Relaxed structures from a DFT study of the reaction SiCl4(g) + H* → SiCl3* + HCl(g) (exchange with a surface group; the two bonds swap partners) at a surface Ge atom on H-covered Ge(110)

They can include metastable forms and reference structures, such as a clean host or a free molecule. Learned potentials proposed many of the starting structures, and made any amorphous part.

A slab (Cl4Ge60H24Si), relaxed in r2SCAN+rVV10 with the first 24 atoms held:
89
Lattice="12.0007 0 0 0 11.3144 0 0 0 27.5" pbc="T T F"
H 0 0.889 6
H 4 0.889 6
H 8.001 0.889 6
H 2 3.354 6
H 6 3.354 6
H 10.001 3.354 6
H 0 6.546 6
H 4 6.546 6
H 8.001 6.546 6
H 2 9.011 6
H 6 9.011 6
H 10.001 9.011 6
Ge 0 0 7.257
Ge 4 0 7.257
Ge 8.001 0 7.257
Ge 2 4.243 7.257
Ge 6 4.243 7.257
Ge 10.001 4.243 7.257
Ge 0 5.657 7.257
Ge 4 5.657 7.257
Ge 8.001 5.657 7.257
Ge 2 9.9 7.257
Ge 6 9.9 7.257
Ge 10.001 9.9 7.257
Ge 3.999 1.415 9.238
Ge 8 1.415 9.237
Ge 11.999 1.415 9.236
Ge 1.999 2.826 9.237
Ge 6 2.826 9.236
Ge 10 2.827 9.236
Ge 0 7.072 9.237
Ge 4 7.074 9.232
Ge 8 7.072 9.238
Ge 1.999 8.485 9.236
Ge 6 8.485 9.236
Ge 10 8.485 9.237
Ge -0.001 0.003 11.23
Ge 3.999 0.002 11.233
Ge 8 0.002 11.23
Ge 2 4.239 11.23
Ge 5.999 4.239 11.228
Ge 10 4.241 11.229
Ge -0.001 5.655 11.228
Ge 3.999 5.654 11.217
Ge 7.999 5.656 11.229
Ge 1.998 9.901 11.227
Ge 6 9.901 11.228
Ge 10 9.9 11.23
Ge 0.001 1.416 13.225
Ge 3.999 1.41 13.233
Ge 7.999 1.415 13.224
Ge 2.001 2.832 13.231
Ge 5.997 2.829 13.226
Ge 10 2.828 13.225
Ge 3.999 7.07 13.203
Ge 7.999 7.07 13.223
Ge 11.999 7.07 13.22
Ge 1.999 8.482 13.216
Ge 5.998 8.483 13.217
Ge 9.999 8.484 13.222
Ge 2.001 4.268 15.204
Ge 5.997 4.263 15.197
Ge 9.999 4.259 15.197
Ge 7.998 5.644 15.199
Ge 11.997 5.646 15.197
Ge 4 5.653 15.178
Ge 1.995 9.902 15.194
Ge 6.003 9.905 15.194
Ge 10 9.914 15.194
Ge 0.001 11.295 15.193
Ge 3.999 11.284 15.205
Ge 7.998 11.295 15.193
H 0.005 0.875 16.449
H 7.994 0.875 16.448
H 5.988 3.363 16.448
H 4.006 6.595 16.394
H 11.986 6.551 16.444
H 1.98 8.995 16.438
H 6.02 8.999 16.439
H 9.998 9.018 16.448
H 3.998 0.863 16.461
H 2.011 3.372 16.457
H 10.001 3.363 16.45
H 7.998 6.541 16.452
Cl 2.105 5.877 18.838
Cl 4.092 8.518 18.877
Cl 5.386 5.474 18.99
Si 3.833 6.635 19.57
Cl 3.745 6.667 21.589

A slab (Cl4Ge60H24Si), relaxed in r2SCAN+rVV10 with the first 24 atoms held:
89
Lattice="12.0007 0 0 0 11.3144 0 0 0 27.5" pbc="T T F"
H 0 0.889 6
H 4 0.889 6
H 8.001 0.889 6
H 2 3.354 6
H 6 3.354 6
H 10.001 3.354 6
H 0 6.546 6
H 4 6.546 6
H 8.001 6.546 6
H 2 9.011 6
H 6 9.011 6
H 10.001 9.011 6
Ge 0 0 7.257
Ge 4 0 7.257
Ge 8.001 0 7.257
Ge 2 4.243 7.257
Ge 6 4.243 7.257
Ge 10.001 4.243 7.257
Ge 0 5.657 7.257
Ge 4 5.657 7.257
Ge 8.001 5.657 7.257
Ge 2 9.9 7.257
Ge 6 9.9 7.257
Ge 10.001 9.9 7.257
Ge 0 1.416 9.235
Ge 4.001 1.416 9.236
Ge 8.002 1.416 9.235
Ge 2 2.827 9.235
Ge 6.002 2.827 9.235
Ge 10.001 2.828 9.236
Ge 0 7.073 9.237
Ge 4.001 7.075 9.231
Ge 8.001 7.073 9.237
Ge 2 8.486 9.236
Ge 6.001 8.485 9.236
Ge 10.001 8.485 9.237
Ge 0.001 0.002 11.227
Ge 4.001 0.002 11.229
Ge 8.002 0.002 11.226
Ge 2.001 4.244 11.226
Ge 6 4.244 11.225
Ge 10.002 4.245 11.227
Ge 0.001 5.659 11.23
Ge 4.001 5.659 11.217
Ge 8.001 5.659 11.23
Ge 2 9.901 11.228
Ge 6.002 9.901 11.227
Ge 10.002 9.899 11.23
Ge 0.002 1.418 13.218
Ge 4.001 1.413 13.225
Ge 8 1.419 13.217
Ge 2.003 2.831 13.22
Ge 5.999 2.831 13.219
Ge 10.002 2.83 13.219
Ge 0.003 7.073 13.225
Ge 4.002 7.073 13.205
Ge 8.002 7.072 13.225
Ge 2.002 8.487 13.221
Ge 6.002 8.487 13.22
Ge 10.002 8.486 13.226
Ge 2.005 4.262 15.193
Ge 5.999 4.261 15.192
Ge 10.002 4.256 15.194
Ge 0.002 5.641 15.197
Ge 4.002 5.649 15.174
Ge 8.002 5.641 15.198
Ge 2 9.914 15.194
Ge 6.004 9.915 15.192
Ge 10.002 9.924 15.193
Ge 0.004 11.304 15.191
Ge 4.002 11.296 15.199
Ge 8 11.305 15.188
H 0.006 0.889 16.443
H 7.997 0.889 16.44
H 2.015 3.361 16.443
H 5.989 3.358 16.441
H 10.004 3.357 16.446
H 4.002 6.585 16.396
H 1.988 9.011 16.442
H 6.017 9.012 16.439
H 10.001 9.031 16.449
H 4.002 0.881 16.451
H 0 6.538 16.45
H 8.002 6.536 16.452
Cl 5.63 5.584 18.923
Cl 2.32 5.659 18.919
Cl 4.038 8.485 18.974
Si 3.996 6.564 19.605
Cl 3.994 6.523 21.627

A slab (Cl3Ge60H23Si), relaxed in r2SCAN+rVV10 with the first 24 atoms held:
87
Lattice="12.0007 0 0 0 11.3144 0 0 0 27.5" pbc="T T F"
H 0 0.889 6
H 4 0.889 6
H 8.001 0.889 6
H 2 3.354 6
H 6 3.354 6
H 10.001 3.354 6
H 0 6.546 6
H 4 6.546 6
H 8.001 6.546 6
H 2 9.011 6
H 6 9.011 6
H 10.001 9.011 6
Ge 0 0 7.257
Ge 4 0 7.257
Ge 8.001 0 7.257
Ge 2 4.243 7.257
Ge 6 4.243 7.257
Ge 10.001 4.243 7.257
Ge 0 5.657 7.257
Ge 4 5.657 7.257
Ge 8.001 5.657 7.257
Ge 2 9.9 7.257
Ge 6 9.9 7.257
Ge 10.001 9.9 7.257
Ge 0.003 1.415 9.237
Ge 4 1.414 9.235
Ge 7.997 1.415 9.237
Ge 2.003 2.83 9.234
Ge 5.997 2.83 9.234
Ge 10 2.826 9.235
Ge 0.001 7.075 9.231
Ge 7.999 7.076 9.231
Ge 2.003 8.482 9.235
Ge 5.997 8.482 9.235
Ge 10.001 8.482 9.231
Ge 4 7.067 9.257
Ge 1.998 4.252 11.221
Ge 6.002 4.252 11.221
Ge 10 4.252 11.217
Ge 0 5.667 11.223
Ge 8 5.667 11.223
Ge 2.006 9.888 11.23
Ge 5.994 9.888 11.23
Ge 10 9.892 11.221
Ge 0.001 11.302 11.22
Ge 4 11.311 11.224
Ge 7.999 11.302 11.221
Ge 4 5.667 11.281
Ge 4 1.423 13.203
Ge 8.01 1.41 13.201
Ge 11.991 1.411 13.2
Ge 1.989 2.817 13.186
Ge 6.011 2.817 13.187
Ge 10 2.829 13.196
Ge 8.002 7.073 13.222
Ge 11.998 7.073 13.222
Ge 1.992 8.496 13.244
Ge 6.008 8.496 13.245
Ge 10 8.49 13.222
Ge 4 7.087 13.313
Ge 3.999 0.018 15.184
Ge 8.011 0.009 15.187
Ge 11.989 0.01 15.186
Ge 1.969 4.209 15.174
Ge 6.032 4.21 15.175
Ge 10.001 4.242 15.173
Ge 8.008 5.631 15.18
Ge 11.994 5.631 15.181
Ge 10.001 9.926 15.191
Ge 1.994 9.959 15.19
Ge 6.005 9.958 15.19
Ge 4 5.567 15.273
H 4 0.924 16.43
H 8.021 0.915 16.432
H 11.979 0.916 16.431
H 1.921 3.288 16.404
H 6.078 3.29 16.406
H 10.001 3.345 16.424
H 8.023 6.519 16.435
H 11.98 6.518 16.436
H 10.002 9.034 16.447
H 1.993 9.073 16.443
H 6.004 9.074 16.444
Si 4.003 6.099 17.608
Cl 2.357 7.095 18.31
Cl 5.663 7.074 18.308
Cl 3.993 4.266 18.538

A slab (Cl4Ge60H24Si), relaxed in r2SCAN+rVV10 with the first 24 atoms held:
89
Lattice="12.0007 0 0 0 11.3144 0 0 0 27.5" pbc="T T F"
H 0 0.889 6
H 4 0.889 6
H 8.001 0.889 6
H 2 3.354 6
H 6 3.354 6
H 10.001 3.354 6
H 0 6.546 6
H 4 6.546 6
H 8.001 6.546 6
H 2 9.011 6
H 6 9.011 6
H 10.001 9.011 6
Ge 0 0 7.257
Ge 4 0 7.257
Ge 8.001 0 7.257
Ge 2 4.243 7.257
Ge 6 4.243 7.257
Ge 10.001 4.243 7.257
Ge 0 5.657 7.257
Ge 4 5.657 7.257
Ge 8.001 5.657 7.257
Ge 2 9.9 7.257
Ge 6 9.9 7.257
Ge 10.001 9.9 7.257
Ge -0.001 1.415 9.236
Ge 4 1.415 9.237
Ge 8 1.414 9.237
Ge 1.999 2.827 9.236
Ge 6 2.826 9.235
Ge 10 2.828 9.237
Ge 0 7.073 9.237
Ge 4 7.074 9.234
Ge 8 7.073 9.237
Ge 2 8.485 9.237
Ge 6 8.486 9.237
Ge 10 8.485 9.237
Ge 0 0.002 11.229
Ge 3.999 0.002 11.231
Ge 8 0.001 11.23
Ge 1.999 4.242 11.227
Ge 6 4.241 11.226
Ge 10 4.242 11.23
Ge -0.001 5.658 11.228
Ge 4 5.655 11.221
Ge 8 5.658 11.228
Ge 2 9.9 11.23
Ge 5.999 9.9 11.23
Ge 10 9.9 11.228
Ge 0 1.415 13.223
Ge 4 1.417 13.225
Ge 7.999 1.414 13.224
Ge 1.998 2.832 13.224
Ge 6.001 2.831 13.222
Ge 10 2.829 13.225
Ge 3.999 7.065 13.213
Ge 7.999 7.073 13.222
Ge 12 7.072 13.221
Ge 2.001 8.483 13.222
Ge 5.997 8.483 13.222
Ge 10 8.486 13.221
Ge 1.995 4.261 15.199
Ge 6.004 4.259 15.196
Ge 10 4.261 15.197
Ge 4 5.637 15.185
Ge 8 5.646 15.196
Ge 11.998 5.647 15.196
Ge 2.001 9.911 15.195
Ge 5.998 9.912 15.196
Ge 10.001 9.914 15.194
Ge 0.001 11.298 15.194
Ge 3.999 11.299 15.197
Ge 7.998 11.296 15.196
H 0.002 0.879 16.449
H 7.997 0.877 16.449
H 1.988 3.356 16.446
H 6.014 3.352 16.44
H 8.001 6.545 16.448
H 11.992 6.549 16.446
H 4.002 6.567 16.41
H 2.002 9.013 16.448
H 5.997 9.013 16.449
H 10.002 9.017 16.447
H 3.998 0.882 16.452
H 9.999 3.365 16.45
Cl 4.028 4.04 18.854
Cl 2.264 6.83 18.917
Cl 5.576 6.955 18.98
Si 3.944 5.923 19.587
Cl 3.909 5.857 21.607

A slab (Cl4Ge60H24Si), relaxed in r2SCAN+rVV10 with the first 24 atoms held:
89
Lattice="12.0007 0 0 0 11.3144 0 0 0 27.5" pbc="T T F"
H 0 0.889 6
H 4 0.889 6
H 8.001 0.889 6
H 2 3.354 6
H 6 3.354 6
H 10.001 3.354 6
H 0 6.546 6
H 4 6.546 6
H 8.001 6.546 6
H 2 9.011 6
H 6 9.011 6
H 10.001 9.011 6
Ge 0 0 7.257
Ge 4 0 7.257
Ge 8.001 0 7.257
Ge 2 4.243 7.257
Ge 6 4.243 7.257
Ge 10.001 4.243 7.257
Ge 0 5.657 7.257
Ge 4 5.657 7.257
Ge 8.001 5.657 7.257
Ge 2 9.9 7.257
Ge 6 9.9 7.257
Ge 10.001 9.9 7.257
Ge 0.002 1.416 9.235
Ge 4.002 1.416 9.237
Ge 8.001 1.418 9.234
Ge 2.001 2.826 9.235
Ge 6.001 2.827 9.237
Ge 10.002 2.827 9.235
Ge 0.002 7.072 9.237
Ge 4.002 7.074 9.235
Ge 8.001 7.073 9.234
Ge 2.001 8.483 9.234
Ge 6.003 8.483 9.234
Ge 10.001 8.484 9.236
Ge 0.002 0.001 11.224
Ge 4.004 0.004 11.231
Ge 8.001 0.004 11.226
Ge 2.004 4.24 11.229
Ge 6 4.24 11.23
Ge 10.002 4.242 11.223
Ge 0.002 5.655 11.227
Ge 4.002 5.657 11.223
Ge 8.001 5.655 11.223
Ge 2.004 9.903 11.221
Ge 6.002 9.903 11.222
Ge 10.002 9.903 11.226
Ge 0.001 1.417 13.216
Ge 4.002 1.412 13.232
Ge 7.999 1.419 13.221
Ge 2.003 2.825 13.222
Ge 5.999 2.834 13.233
Ge 10.002 2.828 13.216
Ge 0.003 7.073 13.218
Ge 4.002 7.076 13.213
Ge 8.005 7.073 13.208
Ge 2.002 8.487 13.21
Ge 6.004 8.484 13.211
Ge 10.004 8.486 13.217
Ge 2.004 4.261 15.191
Ge 6.005 4.274 15.205
Ge 10.006 4.259 15.185
Ge 0.004 5.643 15.191
Ge 8.012 5.648 15.182
Ge 3.999 5.651 15.188
Ge 1.992 9.914 15.182
Ge 6.008 9.908 15.186
Ge 9.999 9.915 15.19
Ge 4.002 11.285 15.204
Ge 8.001 11.301 15.19
Ge 11.997 11.301 15.186
H 0 0.877 16.444
H 7.999 0.878 16.447
H 2.006 3.368 16.447
H 9.999 3.369 16.443
H 0.002 6.536 16.447
H 3.981 6.556 16.434
H 8.046 6.564 16.42
H 1.962 9.005 16.424
H 6.026 8.999 16.429
H 10.001 9.021 16.445
H 4 0.86 16.463
H 6.006 3.379 16.46
Cl 6.248 6.699 18.756
Cl 3.791 8.91 18.755
Si 4.938 7.716 19.915
Cl 3.759 6.404 20.901
Cl 5.957 8.847 21.245
